Relaxed surfaces of Mo5Si3 (I4/mcm)

Miller indices refer to the conventional cell with roughly a = 9.6 Å, c = 4.9 Å. A slab's termination, or an adsorbate's site, needn't be the most stable one. Unless it was free, the lattice is the bulk crystal's, which may come from another functional.

A (101) slab (30 Mo and 18 Si atoms), relaxed in r2SCAN:
48
Lattice="7.2428 0 0 0.8271 7.1954 0 0 0 27.0035" pbc="T T F"
Mo 1.361 4.226 7.619
Si 5.569 0.67 7.824
Si 2.036 1.779 7.864
Mo 6.219 5.338 7.942
Mo 4.329 2.925 8.152
Si 3.555 5.349 8.244
Mo 1.456 6.833 8.369
Mo 6.95 2.595 8.81
Mo 3.509 0.284 9.415
Si 7.778 4.831 9.941
Mo 2.552 3.347 10.121
Mo 5.249 4.726 10.141
Si 1.258 1.139 10.242
Mo 6.119 0.005 10.377
Si 4.838 2.174 10.59
Mo 2.589 5.862 10.999
Mo 7.101 2.78 11.663
Si 4.864 6.494 12.008
Mo 2.777 1.455 12.296
Si 0.413 0.361 12.412
Mo 4.451 3.969 12.398
Mo 7.104 5.346 12.546
Si 1.891 3.842 12.768
Mo 5.3 1.164 13.176
Mo 2.77 6.032 13.827
Si 6.179 3.353 14.236
Mo 0.966 1.849 14.457
Mo 3.619 3.227 14.606
Si 7.656 6.835 14.591
Mo 5.293 5.741 14.707
Si 3.206 0.702 14.995
Mo 0.969 4.415 15.341
Mo 5.481 1.334 16.005
Si 3.232 5.022 16.413
Mo 1.951 7.19 16.626
Si 6.812 6.056 16.761
Mo 2.821 2.47 16.863
Mo 5.518 3.848 16.883
Si 0.292 2.364 17.062
Mo 4.561 6.912 17.589
Mo 1.12 4.6 18.193
Mo 6.614 0.362 18.634
Si 4.515 1.847 18.759
Mo 3.741 4.271 18.852
Mo 1.851 1.858 19.061
Si 6.034 5.417 19.139
Si 2.501 6.526 19.179
Mo 6.709 2.969 19.385

A (110) slab (40 Mo and 24 Si atoms), relaxed in r2SCAN:
64
Lattice="7.2428 0 0 -3.3086 9.2145 0 0 0 28.2134" pbc="T T F"
Si 6.78 1.173 7.361
Si 5.952 3.441 7.363
Si 3.175 1.163 8.276
Si 1.61 5.759 8.268
Mo 1.093 3.007 8.394
Mo 3.643 3.875 8.428
Mo 2.015 8.55 8.433
Mo -0.363 7.663 8.501
Mo 0.957 0.321 9.317
Mo -0.701 4.993 9.299
Mo 5.415 1.95 9.372
Mo 3.81 6.562 9.394
Mo 3.624 0.021 10.716
Mo 2.803 2.294 10.694
Si 0.217 2.669 10.693
Si 4.526 4.258 10.703
Mo 1.939 4.618 10.686
Mo 1.132 6.893 10.704
Si -1.426 7.308 10.704
Si 2.885 8.816 10.731
Mo 0.945 0.341 12.039
Mo -0.719 4.949 12.018
Mo 3.812 6.573 12.022
Mo 5.476 1.968 12.077
Si 3.205 1.163 12.989
Si 1.551 5.75 12.978
Mo 1.091 2.994 13.091
Mo 3.657 3.92 13.083
Mo -0.556 7.599 13.098
Mo 2.013 8.518 13.127
Si 6.829 1.148 14.112
Si -1.241 3.46 14.101
Si 5.173 5.756 14.102
Si -2.893 8.066 14.112
Mo 1.931 0.687 15.13
Mo 4.497 1.613 15.122
Mo 0.267 5.304 15.087
Mo 2.836 6.223 15.115
Si 2.384 3.444 15.225
Si 0.729 8.071 15.236
Mo 0.113 2.639 16.137
Mo 4.643 4.266 16.174
Mo -1.532 7.249 16.192
Mo 2.999 8.872 16.196
Si 1.063 0.349 17.51
Si 5.371 1.938 17.52
Mo 2.785 2.314 17.52
Mo 1.965 4.586 17.497
Si -0.605 5.006 17.483
Si 3.706 6.513 17.51
Mo 1.148 6.928 17.51
Mo 0.341 9.204 17.527
Mo 0.174 2.657 18.841
Mo -1.53 7.259 18.82
Mo 4.632 4.286 18.897
Mo 2.981 8.829 18.915
Mo 2.643 6.159 19.713
Mo 1.946 0.732 19.785
Mo 4.496 1.6 19.82
Mo 0.265 5.271 19.781
Si 2.413 3.444 19.938
Si 0.67 8.063 19.945
Si -0.364 1.166 20.85
Si -1.191 3.435 20.852

A (001) slab (50 Mo and 30 Si atoms), relaxed in r2SCAN with the first 32 atoms held:
80
Lattice="9.6403 0 0 0 9.6403 0 0 0 25.5943" pbc="T T F"
Si 0 0 10.961
Mo 4.82 0 10.961
Mo 0 4.82 10.961
Si 4.82 4.82 10.961
Mo 2.159 0.741 12.185
Si 6.432 1.612 12.185
Mo 8.9 2.159 12.185
Mo 4.079 2.661 12.185
Si 1.612 3.208 12.185
Mo 6.979 4.079 12.185
Mo 2.661 5.561 12.185
Si 8.028 6.432 12.185
Mo 5.561 6.979 12.185
Mo 0.741 7.481 12.185
Si 3.208 8.028 12.185
Mo 7.481 8.9 12.185
Si 0 0 13.409
Mo 4.82 0 13.409
Mo 0 4.82 13.409
Si 4.82 4.82 13.409
Mo 7.481 0.741 14.633
Si 3.208 1.612 14.633
Mo 0.741 2.159 14.633
Mo 5.561 2.661 14.633
Si 8.028 3.208 14.633
Mo 2.661 4.079 14.633
Mo 6.979 5.561 14.633
Si 1.612 6.432 14.633
Mo 4.079 6.979 14.633
Mo 8.9 7.481 14.633
Si 6.432 8.028 14.633
Mo 2.159 8.9 14.633
Si 6.44 1.62 7.23
Si 1.62 3.2 7.23
Si 8.021 6.44 7.23
Si 3.2 8.021 7.23
Mo 2.187 0.719 7.531
Mo 8.921 2.187 7.531
Mo 4.101 2.633 7.531
Mo 7.007 4.101 7.531
Mo 2.633 5.54 7.531
Mo 5.54 7.007 7.531
Mo 0.719 7.453 7.531
Mo 7.453 8.921 7.531
Mo 4.82 0 8.233
Mo 0 4.82 8.233
Si 0 0 8.429
Si 4.82 4.82 8.429
Mo 7.468 0.764 9.765
Si 3.258 1.562 9.754
Mo 0.764 2.172 9.765
Mo 5.584 2.648 9.765
Si 8.078 3.258 9.754
Mo 2.648 4.056 9.765
Mo 6.992 5.584 9.765
Si 1.562 6.382 9.754
Mo 4.056 6.992 9.765
Mo 8.876 7.468 9.765
Si 6.382 8.078 9.754
Mo 2.172 8.876 9.765
Si 0 0 15.837
Si 4.82 4.82 15.837
Mo 4.82 0 15.894
Mo 0 4.82 15.894
Mo 2.171 0.646 17.019
Mo 8.994 2.171 17.019
Mo 4.174 2.649 17.019
Mo 6.991 4.174 17.019
Mo 2.649 5.467 17.019
Mo 5.467 6.991 17.019
Mo 0.646 7.469 17.019
Mo 7.469 8.994 17.019
Si 6.503 1.683 17.121
Si 1.683 3.137 17.121
Si 7.957 6.503 17.121
Si 3.137 7.957 17.121
Si 0 0 18.244
Mo 4.82 0 18.206
Mo 0 4.82 18.206
Si 4.82 4.82 18.244

A (100) slab (30 Mo and 18 Si atoms), relaxed in r2SCAN:
48
Lattice="4.8952 0 0 0 9.6403 0 0 0 29.5428" pbc="T T F"
Mo 2.448 0.741 7.659
Mo 0 8.899 7.659
Si 0 1.747 8.228
Si 2.448 7.893 8.228
Mo 2.448 2.59 9.298
Mo 0 7.05 9.298
Si 1.224 4.82 9.74
Si 3.671 4.82 9.74
Mo 1.224 0 9.977
Mo 3.671 0 9.977
Mo 0 2.67 10.662
Mo 2.448 6.97 10.662
Si 2.448 1.616 11.605
Si 0 8.025 11.605
Mo 2.448 4.119 12.059
Mo 0 5.521 12.059
Mo 0 0.77 12.611
Mo 2.448 8.87 12.611
Si 0 3.219 13.156
Si 2.448 6.421 13.156
Mo 2.448 2.168 14.028
Mo 0 7.473 14.028
Si 1.224 0 14.771
Si 3.671 0 14.771
Mo 1.224 4.82 14.771
Mo 3.671 4.82 14.771
Mo 0 2.168 15.515
Mo 2.448 7.473 15.515
Si 2.448 3.219 16.387
Si 0 6.421 16.387
Mo 2.448 0.77 16.932
Mo 0 8.87 16.932
Mo 0 4.119 17.484
Mo 2.448 5.521 17.484
Si 0 1.616 17.938
Si 2.448 8.025 17.938
Mo 2.448 2.67 18.88
Mo 0 6.97 18.88
Mo 1.224 0 19.566
Mo 3.671 0 19.566
Si 1.224 4.82 19.803
Si 3.671 4.82 19.803
Mo 0 2.59 20.245
Mo 2.448 7.05 20.245
Si 2.448 1.747 21.315
Si 0 7.893 21.315
Mo 0 0.741 21.884
Mo 2.448 8.899 21.884

A (211) slab (40 Mo and 24 Si atoms), relaxed in r2SCAN:
64
Lattice="7.2428 0 0 -2.4814 9.7071 0 0 0 27.5324" pbc="T T F"
Si 3.17 4.96 7.366
Mo 1.014 3.578 7.674
Si 6.041 2.271 7.905
Si -1.077 7.216 8.014
Mo 3.521 2.24 8.085
Mo 5.435 4.791 8.526
Mo 1.157 6.125 8.627
Mo 0.245 9.357 8.802
Mo 3.671 6.821 9.162
Mo 0.893 1.699 9.326
Mo 5.305 0.292 9.427
Si -2.12 8.89 9.467
Mo 2.832 3.939 9.693
Si 0.218 4.301 10.058
Si 1.584 8.042 10.444
Mo 5.466 2.868 10.465
Si 3.218 1.58 10.561
Mo -0.741 6.887 10.63
Si 4.541 5.392 11.065
Si 6.831 0.791 11.345
Mo 1.982 5.637 11.341
Mo 3.826 8.028 11.726
Mo -0.567 9.464 11.697
Mo 1.092 2.824 11.945
Mo 4.483 0.43 12.396
Mo 3.649 3.502 12.568
Mo -0.714 4.964 12.551
Mo 1.143 7.316 12.928
Si 5.995 2.454 12.956
Si -1.421 7.596 13.233
Si 2.387 1.638 13.742
Mo 3.819 6.134 13.676
Si 1.547 4.922 13.79
Mo 0.115 0.427 13.856
Si 2.874 8.671 14.299
Si 5.182 4.106 14.576
Mo 0.31 8.951 14.604
Mo 4.648 1.596 14.981
Mo 0.285 3.058 14.965
Mo -0.549 6.13 15.137
Mo 2.842 3.736 15.588
Mo 2.02 6.803 15.836
Mo 4.87 8.239 15.806
Mo 1.952 0.923 16.191
Si 4.346 5.769 16.187
Si 6.636 1.168 16.468
Mo 2.194 9.38 16.903
Si 0.717 4.98 16.971
Mo 5.711 3.692 17.067
Si -0.131 8.226 17.088
Si 3.717 2.259 17.474
Mo 1.102 2.621 17.839
Mo -1.371 6.268 18.106
Si 3.573 7.377 18.066
Mo 3.042 4.861 18.206
Mo -2.218 9.446 18.371
Mo 1.208 6.91 18.73
Mo 2.777 0.435 18.905
Mo 5.742 1.769 19.006
Mo 0.414 4.32 19.447
Si 2.53 9.051 19.518
Si 5.136 4.289 19.628
Mo 2.92 2.982 19.858
Si 0.764 1.601 20.167

A (321) slab (50 Mo and 30 Si atoms), relaxed in r2SCAN:
80
Lattice="7.2428 0 0 3.1071 13.3841 0 0 0 25.5435" pbc="T T F"
Si 3.14 4.125 7.375
Si 6.094 6.292 7.436
Si 5.002 13.369 7.583
Mo 7.595 8.352 7.727
Mo 7.621 12.912 7.71
Mo 1.065 2.669 7.915
Mo 5.696 10.85 7.906
Si 6.121 1.456 8.293
Mo 8.373 5.502 8.289
Si 5.19 8.383 8.326
Mo 2.86 9.292 8.267
Mo 3.611 1.677 8.534
Mo 5.451 4.098 8.53
Mo 2.932 12.176 8.531
Si 8.082 10.696 8.576
Mo 3.682 6.316 8.654
Si 8.825 7.755 9.7
Mo 2.82 3.642 9.872
Si 4.35 10.369 9.871
Mo 5.829 12.516 9.908
Mo 0.919 1.356 9.979
Mo 6.468 6.709 10.043
Si 7.456 4.052 10.092
Mo 8.456 13.366 10.345
Mo 6.724 9.502 10.411
Mo 5.47 2.722 10.813
Si 4.54 5.338 10.848
Mo 3.866 8.069 10.834
Mo 9.197 10.297 10.876
Mo 1.99 5.637 11.046
Si 3.505 12.383 11
Si 3.243 1.504 11.141
Si 7.152 11.826 11.93
Si 6.834 0.991 12.194
Mo 8.377 7.66 12.208
Mo 1.114 3.074 12.273
Mo 4.888 10.646 12.341
Mo 6.55 5.29 12.376
Si 5.827 8.021 12.411
Mo 1.926 0.099 12.779
Mo 3.663 3.866 12.765
Si 2.869 9.328 13.133
Mo 3.808 6.703 13.203
Mo 9.388 12.059 13.167
Mo 4.474 0.891 13.271
Si 5.998 2.974 13.349
Mo 7.561 9.689 13.335
Si 1.544 5.523 13.614
Si 2.345 2.46 14.403
Si 5.191 4.966 14.544
Mo 6.706 11.712 14.498
Mo 7.361 1.243 14.731
Mo 6.742 7.052 14.667
Mo 4.83 9.28 14.709
Si 4.155 12.011 14.695
Mo 1.971 7.847 15.132
Mo 7.482 3.983 15.199
Mo 9.471 10.64 15.5
Si 8.482 13.297 15.452
Mo 4.67 2.609 15.565
Mo 2.867 4.833 15.635
Mo 2.768 0.323 15.672
Si 4.346 6.98 15.673
Si 7.114 9.594 15.843
Mo 5.014 11.033 16.889
Mo 1.978 2.288 17.009
Mo 5.764 5.173 17.013
Si 7.856 6.653 16.967
Mo 3.245 13.251 17.013
Si 3.505 8.966 17.217
Si 6.71 2.509 17.251
Mo 5.835 8.057 17.276
Mo 7.565 11.847 17.254
Mo 4.524 1.296 17.628
Mo 3 6.499 17.638
Mo 1.074 4.437 17.834
Mo 8.343 8.997 17.817
Si 3.694 3.98 17.96
Si 2.602 11.057 18.107
Si 5.556 13.224 18.168

A (112) slab (50 Mo and 30 Si atoms), relaxed in r2SCAN:
80
Lattice="7.2428 0 0 0 13.6334 0 0 0 26.0981" pbc="T T F"
Mo 4.353 3.408 7.386
Si 1.806 3.408 7.71
Mo 1.663 8.843 8.048
Mo 1.663 11.607 8.048
Si 0.284 0.106 8.187
Mo 2.681 1.067 8.183
Mo 2.681 5.75 8.183
Si 0.284 6.711 8.187
Si 4.021 7.922 8.462
Si 4.021 12.528 8.462
Mo 5.303 1.019 8.987
Mo 5.303 5.798 8.987
Si 6.162 3.408 9.19
Mo 6.33 8.794 9.292
Mo 6.33 11.656 9.292
Mo 3.677 10.225 9.368
Mo 3.607 3.408 9.575
Mo 0.955 2.039 9.891
Mo 0.955 4.778 9.891
Si 1.037 10.225 10.116
Mo 1.926 7.831 10.329
Mo 1.926 12.619 10.329
Si 6.845 0.018 10.715
Si 6.845 6.799 10.715
Si 3.218 1.133 10.77
Si 3.218 5.684 10.77
Mo 4.483 7.819 11.216
Mo 4.483 12.631 11.216
Si 5.362 10.225 11.398
Mo 5.467 2.064 11.563
Mo 5.467 4.753 11.563
Mo 2.771 3.408 11.914
Mo 2.862 10.225 11.855
Mo 0.092 8.879 12.234
Mo 0.092 11.571 12.234
Si 0.243 3.408 12.26
Mo 1.098 0.994 12.603
Mo 1.098 5.822 12.603
Si 6.002 0.004 13.049
Si 6.002 6.812 13.049
Si 2.381 7.968 13.049
Si 2.381 12.482 13.049
Mo 3.663 0.994 13.495
Mo 3.663 5.822 13.495
Si 4.519 3.408 13.838
Mo 4.669 8.879 13.864
Mo 4.669 11.571 13.864
Mo 1.991 3.408 14.184
Mo 1.9 10.225 14.243
Mo 6.537 2.064 14.535
Mo 6.537 4.753 14.535
Si 6.642 10.225 14.7
Mo 0.279 7.819 14.882
Mo 0.279 12.631 14.882
Si 1.544 1.133 15.328
Si 1.544 5.684 15.328
Si 5.159 0.018 15.384
Si 5.159 6.799 15.384
Mo 2.836 7.831 15.769
Mo 2.836 12.619 15.769
Si 3.725 10.225 15.982
Mo 3.806 2.039 16.207
Mo 3.806 4.778 16.207
Mo 1.155 3.408 16.524
Mo 1.085 10.225 16.73
Mo 5.674 8.794 16.806
Mo 5.674 11.656 16.806
Si 5.842 3.408 16.908
Mo 6.701 1.019 17.111
Mo 6.701 5.798 17.111
Si 0.74 7.922 17.636
Si 0.74 12.528 17.636
Si 4.478 0.106 17.911
Mo 2.08 1.067 17.915
Mo 2.08 5.75 17.915
Si 4.478 6.711 17.911
Mo 3.099 8.843 18.05
Mo 3.099 11.607 18.05
Si 2.956 3.408 18.388
Mo 0.408 3.408 18.712

A (411) slab (50 Mo and 30 Si atoms), relaxed in r2SCAN:
80
Lattice="10.0192 0 0 1.0502 10.7608 0 0 0 24.365" pbc="T T F"
Si 7.317 6.11 7.386
Mo 6.867 0.439 7.581
Mo 2.906 7.803 7.573
Si 10.331 8.503 7.618
Si 9.11 1.533 7.848
Si 2.682 1.482 7.915
Mo 4.947 5.111 8.01
Mo 7.476 3.616 8.105
Si 5.439 7.551 8.095
Mo 5.227 10.078 8.051
Mo 0.721 3.418 8.179
Si 2.278 5.503 8.224
Mo 7.734 8.614 8.205
Mo 2.114 10.316 8.2
Mo 5.176 2.05 8.429
Mo 9.643 6.175 8.676
Mo 9.695 10.278 9.421
Mo 3.295 3.412 9.458
Si 3.745 8.807 9.588
Si 5.885 0.036 9.801
Mo 1.398 7.666 9.836
Mo 0.654 1.872 10.015
Mo 7.067 6.161 9.989
Mo 7.589 2.058 10.126
Si 5.728 4.043 10.076
Si 8.983 4.127 10.05
Mo 3.951 6.309 10.149
Mo 3.173 0.503 10.283
Si 8.717 8.106 10.42
Mo 1.469 4.714 10.584
Mo 6.015 8.634 10.683
Si 1.955 10.105 10.66
Mo 5.065 2.038 11.468
Mo 9.65 6.013 11.633
Si 9.119 0.637 11.682
Si 2.346 2.65 11.816
Mo 7.888 10.231 12.008
Mo 7.119 4.463 12.119
Mo 3.522 8.738 12.129
Mo 3.96 4.6 12.236
Si 2.063 6.679 12.176
Si 5.419 6.659 12.189
Mo 10.382 8.875 12.246
Mo 9.613 3.107 12.357
Si 5.135 10.688 12.549
Si 7.332 1.94 12.683
Mo 7.851 7.325 12.732
Mo 1.367 0.54 12.897
Si 5.526 3.233 13.705
Mo 1.467 4.704 13.682
Mo 6.012 8.624 13.781
Si 8.785 5.232 13.945
Mo 3.259 2.074 14.082
Mo 8.862 0.519 14.239
Mo 3.531 7.029 14.216
Si 8.518 9.21 14.315
Si 1.754 9.295 14.289
Mo 5.777 0.705 14.35
Mo 10.434 7.177 14.375
Mo 6.084 5.672 14.529
Si 0.547 2.541 14.564
Si 3.737 4.531 14.777
Mo 7.806 3.06 14.944
Mo 4.186 9.925 14.907
Mo 7.858 7.162 15.689
Mo 1.256 0.527 15.936
Si 5.204 7.835 16.141
Mo 5.368 3.022 16.165
Mo 9.767 4.724 16.16
Mo 6.761 9.92 16.186
Mo 2.255 3.26 16.314
Si 2.043 5.787 16.27
Mo 10.025 9.721 16.26
Si 3.749 1.095 16.45
Mo 2.534 8.227 16.355
Si 7.341 1.044 16.517
Si 7.17 4.835 16.747
Mo 9.584 2.138 16.784
Mo 4.575 5.534 16.792
Si 10.184 7.228 16.979

A (111) slab (60 Mo and 36 Si atoms), relaxed in r2SCAN with the first 36 atoms held:
96
Lattice="10.8119 0 0 -2.2164 10.5823 0 0 0 25.9236" pbc="T T F"
Mo -0.448 3.005 10.681
Mo 1.265 5.113 10.681
Si 5.735 2.67 11.266
Si 0.644 9.713 11.266
Si 1.752 2.968 11.924
Mo 5.115 7.269 11.851
Mo 6.827 9.377 11.851
Mo 7.935 3.629 12.058
Mo 0.157 7.363 12.058
Mo 3.744 1.35 12.26
Si 9.15 1.35 12.26
Si 2.636 6.641 12.26
Mo 8.041 6.641 12.26
Mo 0.817 0.628 12.462
Mo 3.85 4.363 12.462
Si -0.779 5.024 12.596
Mo 6.671 0.722 12.669
Mo 2.742 9.196 12.669
Si 6.05 5.322 13.254
Si 8.925 8.861 13.254
Mo -0.291 2.878 13.839
Mo 1.421 4.986 13.839
Si 4.942 9.159 13.913
Mo 5.562 2.972 14.046
Mo 0.313 9.82 14.046
Mo 2.636 2.25 14.248
Si 8.041 2.25 14.248
Si 1.527 7.541 14.248
Mo 6.933 7.541 14.248
Mo 4.006 6.82 14.45
Mo 7.04 10.554 14.45
Si 4.627 0.633 14.584
Mo 8.148 4.805 14.657
Mo -0.952 6.914 14.657
Si 0.644 0.931 15.242
Si 3.519 4.47 15.242
Si 7.891 1.005 7.535
Si 2.715 7.944 7.535
Si 3.931 1.198 8.067
Si 4.816 4.832 8.079
Si -1.661 10.169 8.079
Mo 3.721 10.151 8.135
Mo -0.433 4.743 8.232
Mo 7.234 5.574 8.202
Mo 8.921 7.65 8.202
Mo 10.145 1.827 8.277
Mo 2.373 5.569 8.277
Mo 5.983 2.587 8.573
Mo 0.776 9.487 8.573
Si 1.429 3.231 8.667
Mo 4.908 7.387 8.755
Mo 6.669 9.555 8.755
Si 8.315 3.478 9.02
Si 0.382 7.022 9.02
Mo 1.937 1.054 9.823
Mo 3.663 3.179 9.823
Si 7.105 7.402 10.005
Mo 7.762 1.24 10.119
Mo 2.459 8.022 10.119
Mo 9.214 5.689 10.208
Mo 4.933 0.384 10.259
Si 10.281 0.417 10.265
Si 3.781 5.725 10.265
Mo 6.243 5.029 10.486
Mo -1.561 8.732 10.486
Si 4.676 9.375 10.487
Mo 6.849 0.602 15.82
Mo 2.897 9.047 15.82
Si -0.478 4.78 15.855
Mo 5.727 5.457 16.01
Mo 8.727 9.15 16.01
Si 6.907 3.196 16.214
Si 0.369 8.458 16.214
Mo 1.461 3.204 16.274
Mo 5.767 8.489 16.282
Mo 9.412 2.356 16.48
Mo 1.705 6.178 16.48
Si 7.853 6.794 16.479
Mo 2.728 0.438 16.729
Mo 4.428 2.531 16.729
Si 8.918 0.082 17.456
Si 3.829 7.128 17.456
Mo 8.345 4.642 17.658
Mo -0.751 6.754 17.658
Si 5.003 0.328 17.864
Mo 0.435 0.988 17.859
Mo 3.42 4.663 17.859
Mo 7.069 1.734 18.13
Mo 1.833 8.599 18.13
Mo 0.304 4.144 18.166
Mo 6.091 6.565 18.345
Mo 7.717 8.566 18.345
Mo 4.67 9.38 18.295
Si 5.902 4.028 18.43
Si -0.651 9.271 18.43
Si 2.39 2.449 18.536

A (210) slab (50 Mo and 30 Si atoms), relaxed in r2SCAN:
80
Lattice="4.8952 0 0 0 21.5563 0 0 0 24.6444" pbc="T T F"
Si 0 17.353 7.404
Mo 2.448 9.012 7.668
Mo 2.448 12.544 7.739
Si 0 7.871 7.825
Si 0 0.699 7.855
Mo 2.448 2.089 7.889
Si 1.24 4.311 7.942
Si 3.655 4.311 7.942
Mo 1.206 15.19 8.133
Mo 3.689 15.19 8.133
Mo 0 19.736 8.093
Mo 0 10.416 8.268
Mo 2.448 6.626 8.424
Si 0 12.928 8.369
Mo 2.448 17.792 8.58
Mo 2.448 21.064 8.595
Si 2.448 10.732 9.402
Mo 0 2.59 9.552
Mo 0 5.914 9.566
Mo 2.448 13.19 10.007
Mo 0 17.174 9.962
Si 2.448 1.446 10.208
Mo 1.212 8.577 10.169
Mo 3.683 8.577 10.169
Si 2.448 15.797 10.247
Si 1.229 19.41 10.19
Si 3.666 19.41 10.19
Mo 2.448 4.025 10.262
Mo 0 0.142 10.457
Mo 0 11.374 10.613
Mo 0 14.502 10.676
Si 2.448 6.436 10.934
Si 0 4.308 11.556
Mo 2.448 17.773 11.756
Mo 2.448 20.998 11.768
Mo 2.448 10.686 11.945
Mo 0 6.752 12.216
Mo 1.211 2.156 12.322
Mo 3.684 2.156 12.322
Si 0 9.384 12.305
Si 1.219 12.934 12.322
Si 3.676 12.934 12.322
Si 0 16.484 12.34
Mo 0 19.116 12.428
Mo 2.448 15.182 12.699
Mo 2.448 4.87 12.876
Mo 2.448 8.094 12.888
Si 0 0.003 13.089
Si 2.448 19.432 13.71
Mo 0 11.366 13.969
Mo 0 14.494 14.032
Mo 0 4.169 14.188
Mo 2.448 0.286 14.382
Si 2.448 2.866 14.436
Si 2.448 10.07 14.397
Si 1.229 6.458 14.455
Si 3.666 6.458 14.455
Mo 1.212 17.291 14.475
Mo 3.683 17.291 14.475
Mo 2.448 12.677 14.637
Mo 0 8.693 14.683
Mo 0 1.721 15.093
Mo 0 19.954 15.079
Si 2.448 15.136 15.243
Mo 2.448 4.803 16.049
Mo 2.448 8.076 16.064
Mo 2.448 19.241 16.221
Si 0 12.939 16.276
Mo 0 15.452 16.376
Mo 1.206 10.678 16.511
Mo 3.689 10.678 16.511
Mo 0 6.131 16.551
Si 1.24 0 16.702
Si 3.655 0 16.702
Mo 2.448 2.222 16.755
Si 0 3.612 16.789
Si 0 17.996 16.82
Mo 2.448 13.323 16.906
Mo 2.448 16.855 16.976
Si 0 8.515 17.241

A (310) slab (40 Mo and 24 Si atoms), relaxed in r2SCAN with the first 25 atoms held:
64
Lattice="4.8952 0 0 2.4476 15.2426 0 0 0 26.6234" pbc="T T F"
Mo 2.448 3.069 11.235
Si 2.448 0.505 11.487
Si 2.448 5.582 11.497
Mo 2.448 9.912 12.022
Si 3.671 12.194 12.002
Si 6.119 12.194 12.002
Mo 2.448 14.476 11.982
Si 4.895 3.563 12.506
Si 4.895 8.641 12.517
Mo 4.895 6.077 12.768
Mo 2.448 7.482 13.236
Mo 4.895 14.008 13.387
Mo 1.224 1.524 13.526
Mo 3.671 1.524 13.526
Mo 2.448 4.283 13.665
Mo 4.895 10.809 13.815
Mo 2.448 12.214 14.284
Si 2.448 9.65 14.535
Si 2.448 14.728 14.545
Mo 4.895 8.379 15.03
Mo 4.895 3.815 15.07
Si 1.224 6.097 15.05
Si 3.671 6.097 15.05
Si 2.448 2.544 15.565
Si 4.895 12.709 15.555
Mo 2.448 11.14 7.538
Mo 3.721 13.833 7.577
Mo 6.069 13.833 7.577
Mo 4.895 1.167 7.874
Mo 2.448 7.704 7.972
Si 4.895 11.647 8.163
Si 4.895 6.564 8.278
Mo 4.895 9.142 8.354
Si 1.238 3.148 8.773
Si 3.657 3.148 8.773
Mo 2.448 0.79 8.971
Mo 2.448 5.418 9.012
Si 2.448 9.622 9.473
Si 2.448 14.687 9.575
Mo 2.448 12.105 9.688
Mo 4.895 13.548 10.176
Mo 4.895 4.872 10.3
Mo 3.689 7.607 10.495
Mo 6.101 7.607 10.495
Mo 4.895 10.405 10.583
Mo 4.895 1.725 10.702
Mo 4.895 15.207 15.816
Mo 4.895 1.455 16.288
Mo 2.448 7.926 16.451
Mo 3.662 10.672 16.564
Mo 6.129 10.672 16.564
Mo 2.448 13.422 16.781
Mo 2.448 4.698 16.909
Mo 4.895 6.135 17.261
Si 4.895 8.577 17.644
Si 4.895 3.568 17.687
Mo 2.448 2.223 17.921
Mo 4.895 12.925 18.006
Si 1.233 0.023 18.157
Si 3.662 0.023 18.157
Si 2.448 6.516 18.613
Mo 2.448 9.031 18.665
Si 2.448 11.689 18.777
Mo 4.895 10.657 18.981

A (301) slab (40 Mo and 24 Si atoms), relaxed in r2SCAN:
64
Lattice="9.6403 0 0 4.8201 8.7836 0 0 0 25.3164" pbc="T T F"
Si 3.266 4.819 7.374
Si 9.618 8.325 7.885
Mo 10.465 4.151 8.049
Mo 4.499 8.042 8.045
Mo 11.791 7.053 8.109
Mo 6.921 1.128 8.249
Mo 5.43 3.916 8.348
Si 7.975 3.559 8.494
Si 6.454 6.522 8.565
Si 4.646 1.625 9.07
Mo 9.643 1.553 9.131
Mo 8.891 6.13 9.142
Mo 2.538 0.193 9.2
Mo 2.623 3.159 9.323
Mo 4.139 5.886 9.61
Si 11.262 5.617 10.051
Si 12.828 8.574 10.095
Mo 10.357 8.238 10.422
Mo 6.959 2.269 10.57
Mo 9.595 3.612 10.609
Si 4.801 3.615 10.688
Mo 6.981 5.096 10.659
Mo 5.594 7.92 10.851
Si 1.605 1.726 11.24
Si 8.053 7.635 11.28
Mo 4.062 1.445 11.743
Mo 2.657 4.28 11.954
Si 4.824 5.701 12.02
Mo 9.626 5.694 11.971
Mo 12.293 7.147 12.086
Mo 8.925 1.183 12.177
Si 6.44 0.892 12.639
Si 8.02 3.8 12.678
Mo 5.536 3.509 13.139
Mo 6.987 6.328 13.23
Si 4.816 7.774 13.297
Mo 9.655 7.78 13.345
Mo 2.163 0.412 13.362
Mo 10.398 3.246 13.574
Si 11.228 5.84 14.036
Si 3.215 2.966 14.076
Mo 4.046 5.555 14.465
Si 9.659 1.077 14.629
Mo 4.865 1.079 14.707
Mo 7.501 2.422 14.746
Mo 12.3 8.379 14.657
Mo 8.924 5.236 14.895
Si 6.453 4.901 15.221
Si 8.018 7.858 15.266
Mo 5.502 7.588 15.706
Mo 2.197 1.532 15.994
Mo 11.923 4.499 16.116
Mo 4.817 3.138 16.185
Si 9.815 3.066 16.246
Mo 10.39 7.344 16.175
Si 6.486 1.132 16.823
Si 12.826 6.953 16.751
Mo 9.031 0.776 16.969
Mo 7.54 3.563 17.067
Mo 7.489 6.422 17.207
Mo 3.996 0.541 17.267
Mo 5.141 5.433 17.271
Si 9.663 5.15 17.431
Si 6.374 8.656 17.942
